Relaxed structures: I41/amd ZrSiO4(110) on P4/nmm ThOSe(001)

3 cells of ZrSiO4(110) on 5 of ThOSe(001), with [001] along [110]; the film is strained by +1.7% and −4.9% in the plane and +1.6% along its normal. The learned potential PET-MAD placed the film on the substrate, for up to three pairs of terminations. DFT then relaxed up to 6 Å on each side of the interface, with the rest of the substrate held and the rest of the film rigid, and the same atoms of each slab alone.

The interface (136 O, 40 Se, 24 Si, 40 Th and 24 Zr atoms), relaxed in r2SCAN+rVV10:
264
Lattice="4.0301 4.0301 0 -12.0902 8.0601 0 0 0 60.48" pbc="T T F"
Se -6.048 4.033 7.067
Se -2.018 4.033 7.067
Se 2.012 4.033 7.067
Se -10.078 8.063 7.067
Se -6.048 8.063 7.067
Th 0 2.014 8.351
Th -8.06 6.044 8.351
Th -4.03 6.044 8.351
Th 0 6.044 8.351
Th -8.06 10.074 8.351
O -2.012 2.016 9.646
O -4.027 4.029 9.645
O 0.004 4.029 9.645
O -6.042 6.046 9.646
O -2.012 6.046 9.646
O -12.087 8.059 9.645
O -8.057 8.059 9.645
O -4.027 8.059 9.645
O -10.072 10.076 9.646
O -6.042 10.076 9.646
Th -6.045 4.032 10.968
Th -2.015 4.032 10.968
Th 2.015 4.031 10.968
Th -10.075 8.062 10.968
Th -6.045 8.062 10.968
Se 0 2.015 12.175
Se -8.06 6.045 12.175
Se -4.03 6.045 12.175
Se 0 6.045 12.175
Se -8.06 10.075 12.175
Se -6.045 4.03 14.117
Se -2.015 4.03 14.117
Se 2.015 4.03 14.117
Se -10.075 8.06 14.117
Se -6.045 8.06 14.117
Th 0 2.015 15.341
Th -8.06 6.045 15.341
Th -4.03 6.045 15.341
Th 0 6.045 15.341
Th -8.06 10.075 15.341
O 0 0 16.667
O -2.015 2.015 16.667
O 2.015 2.015 16.667
O -4.03 4.03 16.667
O 0 4.03 16.667
O -6.045 6.045 16.667
O -2.015 6.045 16.667
O -8.06 8.06 16.667
O -4.03 8.06 16.667
O -6.045 10.075 16.667
Th -6.045 4.03 17.993
Th -2.015 4.03 17.993
Th 2.015 4.03 17.993
Th -10.075 8.06 17.993
Th -6.045 8.06 17.993
Se 0 2.015 19.217
Se -8.06 6.045 19.217
Se -4.03 6.045 19.217
Se 0 6.045 19.217
Se -8.06 10.075 19.217
Se -6.045 4.03 21.159
Se -2.015 4.03 21.159
Se 2.015 4.03 21.159
Se -10.075 8.06 21.159
Se -6.045 8.06 21.159
Th 0 2.015 22.383
Th -8.06 6.045 22.383
Th -4.03 6.045 22.383
Th 0 6.045 22.383
Th -8.06 10.075 22.383
O 0 0 23.709
O -2.015 2.015 23.709
O 2.015 2.015 23.709
O -4.03 4.03 23.709
O 0 4.03 23.709
O -6.045 6.045 23.709
O -2.015 6.045 23.709
O -8.06 8.06 23.709
O -4.03 8.06 23.709
O -6.045 10.075 23.709
Th -6.045 4.03 25.035
Th -2.015 4.03 25.035
Th 2.015 4.03 25.035
Th -10.075 8.06 25.035
Th -6.045 8.06 25.035
Se 0 2.015 26.259
Se -8.06 6.045 26.259
Se -4.03 6.045 26.259
Se 0 6.045 26.259
Se -8.06 10.075 26.259
Se -6.045 4.03 28.201
Se -2.015 4.03 28.201
Se 2.015 4.03 28.201
Se -10.075 8.06 28.201
Se -6.045 8.06 28.201
Th -8.061 6.045 29.334
Th -3.968 6.047 29.399
Th -8.124 10.073 29.399
Th -0.026 1.99 29.499
Th 0.023 6.071 29.5
O -8.096 8.027 30.609
O -3.996 8.094 30.61
O -5.997 6.048 30.663
O -6.095 10.073 30.662
O -2.015 2.015 30.844
O 1.941 1.997 30.81
O 3.951 3.973 30.79
O -3.953 4.088 30.789
O -1.942 6.064 30.81
O 0 4.031 30.905
Th -6.047 8.06 31.841
Th -6.042 4.145 32.074
Th -10.083 7.947 32.073
Th 1.984 3.987 32.194
Th -1.985 4.074 32.196
Se -8.063 6.046 33.164
Se -4.04 6.349 33.169
Se -8.053 9.769 33.17
Se -0.016 1.724 33.419
Se 0.013 6.34 33.418
O -6.178 4.436 34.671
O -9.956 7.655 34.672
O -1.407 3.816 34.816
O 1.389 4.253 34.824
O -3.631 5.171 35.545
O -8.481 10.958 35.538
Si -0.011 4.035 35.644
Zr -2.029 2.021 35.814
Si -5.202 5.118 35.806
Si -6.91 11.011 35.805
Zr -3.297 7.163 35.934
Zr -8.817 8.966 35.934
O -5.399 6.674 36.365
O -6.716 9.457 36.371
O -0.059 2.69 36.579
O 0.031 5.383 36.577
O -10.568 8.065 36.948
O -5.58 4.039 36.953
O -7.94 7.419 37.174
O -4.176 8.712 37.173
O -2.777 3.3 37.357
O 2.75 4.771 37.357
O -9.521 10.059 37.547
O -2.596 6.075 37.551
Si -8.073 6.05 38.055
Zr -6.058 8.065 38.058
Zr 0.642 1.396 38.249
Zr -0.668 6.675 38.25
Si 2.651 3.438 38.251
Si -2.678 4.634 38.252
O -6.721 6.157 38.934
O -5.394 9.973 38.934
O 1.281 3.327 39.075
O -1.307 4.744 39.074
O -8.12 11.6 39.15
O -3.995 4.531 39.151
O -4.698 7.282 39.641
O -7.417 8.848 39.642
O -0.689 2.134 39.708
O 0.664 5.935 39.707
O -10.118 8.634 39.749
O -1.997 7.495 39.751
Si -2.028 2.02 40.569
Zr -0.014 4.035 40.569
Zr -5.388 5.379 40.569
Si -3.371 7.393 40.569
Si -8.744 8.736 40.569
Zr -6.731 10.752 40.569
O -1.917 3.359 41.451
O 1.888 4.711 41.451
O -3.485 6.055 41.451
O -8.859 7.398 41.451
O -3.26 8.732 41.451
O -8.633 10.076 41.451
O 0.771 2.688 42.061
O -4.603 4.031 42.061
O -0.799 5.384 42.059
O -6.173 6.728 42.059
O -11.546 8.071 42.059
O -5.946 9.405 42.061
Si 0.658 1.349 42.943
Zr 2.674 3.365 42.942
Zr -2.7 4.708 42.942
Zr -8.073 6.052 42.942
Si -0.685 6.722 42.943
Si -6.059 8.066 42.943
O -0.678 1.235 43.827
O -3.378 2.806 43.826
O -2.022 6.608 43.827
O -7.395 7.951 43.827
O -4.721 8.179 43.826
O -10.094 9.523 43.826
O -1.349 3.92 44.431
O 1.325 4.15 44.433
O -6.722 5.264 44.431
O -4.048 5.493 44.433
O -9.422 6.837 44.433
O -8.066 10.637 44.431
Zr -2.029 2.021 45.315
Si -0.013 4.035 45.316
Si -5.386 5.378 45.316
Zr -3.373 7.394 45.315
Zr -8.746 8.737 45.315
Si -6.729 10.752 45.316
O -0.127 2.696 46.198
O -5.5 4.04 46.198
O 0.099 5.374 46.197
O -5.275 6.717 46.197
O -10.648 8.061 46.197
O -6.844 9.413 46.198
O -2.814 3.369 46.806
O 2.786 4.703 46.808
O -2.587 6.046 46.808
O -7.961 7.389 46.808
O -4.158 8.742 46.806
O -9.531 10.086 46.806
Zr 0.659 1.35 47.689
Si 2.673 3.364 47.689
Si -2.7 4.707 47.689
Si -8.074 6.051 47.689
Zr -0.685 6.723 47.689
Zr -6.058 8.067 47.689
O 1.336 3.255 48.574
O -4.038 4.598 48.574
O -1.362 4.817 48.573
O -6.735 6.16 48.573
O -5.381 9.972 48.574
O -8.079 11.533 48.573
O -0.684 2.133 49.173
O 0.66 5.938 49.171
O -4.713 7.282 49.171
O -2.027 7.507 49.173
O -10.087 8.625 49.171
O -7.4 8.85 49.173
Si -2.027 2.02 50.033
Si -3.371 7.393 50.033
Si -8.744 8.737 50.033
Zr -0.015 4.037 50.078
Zr -5.388 5.38 50.078
Zr -6.732 10.754 50.078
O -1.949 3.38 50.894
O 1.918 4.692 50.895
O -3.455 6.035 50.895
O -8.829 7.378 50.895
O -3.292 8.753 50.894
O -8.666 10.097 50.894
O 0.613 2.709 51.649
O -4.761 4.052 51.649
O -0.645 5.37 51.638
O -6.019 6.714 51.638
O -11.392 8.057 51.638
O -6.104 9.425 51.649
Zr 2.673 3.363 52.306
Zr -2.701 4.706 52.306
Zr -8.074 6.049 52.306
Si 0.657 1.349 52.601
Si -0.686 6.722 52.601
Si -6.059 8.065 52.601
O -0.681 0.899 53.407
O -3.371 3.134 53.402
O -2.025 6.272 53.407
O -7.398 7.615 53.407
O -4.714 8.507 53.402
O -10.088 9.851 53.402

The strained slab of I41/amd ZrSiO4(110) alone (96 O, 24 Si and 24 Zr atoms), relaxed in r2SCAN+rVV10:
144
Lattice="4.0301 4.0301 0 -12.0902 8.0601 0 0 0 32" pbc="T T F"
O -1.367 3.602 6.735
O 1.333 4.468 6.738
O -6.74 4.945 6.735
O -4.04 5.811 6.738
O -9.413 7.154 6.738
O -8.083 10.318 6.735
Si -0.018 4.036 7.534
Si -5.392 5.379 7.533
Si -6.735 10.753 7.533
Zr -2.033 2.021 7.815
Zr -3.377 7.395 7.815
Zr -8.75 8.738 7.815
O 0.019 2.68 8.487
O -5.355 4.024 8.487
O -0.057 5.395 8.482
O -5.431 6.739 8.482
O -10.804 8.082 8.483
O -6.698 9.397 8.487
O -2.793 3.349 9.237
O 2.755 4.726 9.239
O -2.618 6.069 9.239
O -7.992 7.412 9.239
O -4.136 8.722 9.237
O -9.51 10.065 9.237
Zr 0.654 1.35 10.055
Si 2.668 3.365 10.096
Si -2.705 4.708 10.096
Si -8.079 6.051 10.096
Zr -0.69 6.723 10.055
Zr -6.063 8.067 10.055
O 1.325 3.253 10.958
O -4.048 4.597 10.958
O -1.36 4.818 10.956
O -6.734 6.162 10.956
O -5.391 9.97 10.958
O -8.077 11.535 10.956
O -0.694 2.13 11.559
O 0.659 5.942 11.558
O -4.714 7.285 11.558
O -2.037 7.503 11.559
O -10.088 8.628 11.558
O -7.41 8.847 11.559
Si -2.032 2.021 12.441
Zr -0.019 4.037 12.44
Zr -5.393 5.38 12.44
Si -3.376 7.394 12.441
Si -8.749 8.738 12.441
Zr -6.736 10.754 12.44
O -1.921 3.36 13.322
O 1.884 4.712 13.323
O -3.49 6.056 13.323
O -8.863 7.399 13.323
O -3.264 8.733 13.322
O -8.638 10.077 13.322
O 0.766 2.689 13.933
O -4.607 4.032 13.933
O -0.804 5.385 13.931
O -6.178 6.729 13.931
O -11.551 8.072 13.931
O -5.95 9.406 13.933
Si 0.654 1.35 14.815
Zr 2.669 3.366 14.814
Zr -2.704 4.71 14.814
Zr -8.078 6.053 14.814
Si -0.69 6.723 14.815
Si -6.063 8.067 14.815
O -0.683 1.236 15.698
O -3.382 2.807 15.698
O -2.027 6.609 15.698
O -7.4 7.953 15.698
O -4.726 8.181 15.698
O -10.099 9.524 15.698
O -1.354 3.921 16.303
O 1.32 4.151 16.305
O -6.727 5.265 16.303
O -4.053 5.494 16.305
O -9.427 6.838 16.305
O -8.07 10.638 16.303
Zr -2.034 2.022 17.187
Si -0.017 4.036 17.188
Si -5.391 5.379 17.188
Zr -3.377 7.395 17.187
Zr -8.751 8.739 17.187
Si -6.734 10.753 17.188
O -0.131 2.697 18.07
O -5.505 4.041 18.07
O 0.094 5.375 18.069
O -5.28 6.718 18.069
O -10.653 8.062 18.069
O -6.848 9.414 18.07
O -2.819 3.37 18.678
O 2.781 4.704 18.679
O -2.592 6.047 18.679
O -7.966 7.391 18.679
O -4.163 8.744 18.678
O -9.536 10.087 18.678
Zr 0.654 1.351 19.561
Si 2.669 3.365 19.561
Si -2.705 4.708 19.561
Si -8.078 6.052 19.561
Zr -0.689 6.724 19.561
Zr -6.063 8.068 19.561
O 1.331 3.256 20.445
O -4.042 4.6 20.445
O -1.367 4.818 20.445
O -6.74 6.161 20.445
O -5.386 9.973 20.445
O -8.083 11.534 20.445
O -0.688 2.135 21.045
O 0.655 5.94 21.042
O -4.718 7.283 21.042
O -2.032 7.508 21.045
O -10.092 8.626 21.042
O -7.405 8.851 21.045
Si -2.032 2.021 21.905
Si -3.375 7.394 21.905
Si -8.749 8.738 21.905
Zr -0.02 4.038 21.95
Zr -5.393 5.381 21.95
Zr -6.737 10.755 21.95
O -1.954 3.381 22.766
O 1.913 4.693 22.767
O -3.46 6.036 22.767
O -8.833 7.38 22.767
O -3.297 8.754 22.766
O -8.671 10.098 22.766
O 0.608 2.71 23.521
O -4.765 4.053 23.521
O -0.65 5.371 23.51
O -6.024 6.715 23.51
O -11.397 8.058 23.51
O -6.109 9.427 23.521
Zr 2.668 3.364 24.178
Zr -2.706 4.707 24.178
Zr -8.079 6.051 24.178
Si 0.653 1.35 24.473
Si -0.691 6.723 24.473
Si -6.064 8.067 24.473
O -0.686 0.9 25.279
O -3.376 3.135 25.274
O -2.029 6.273 25.279
O -7.403 7.617 25.279
O -4.719 8.509 25.274
O -10.093 9.852 25.274
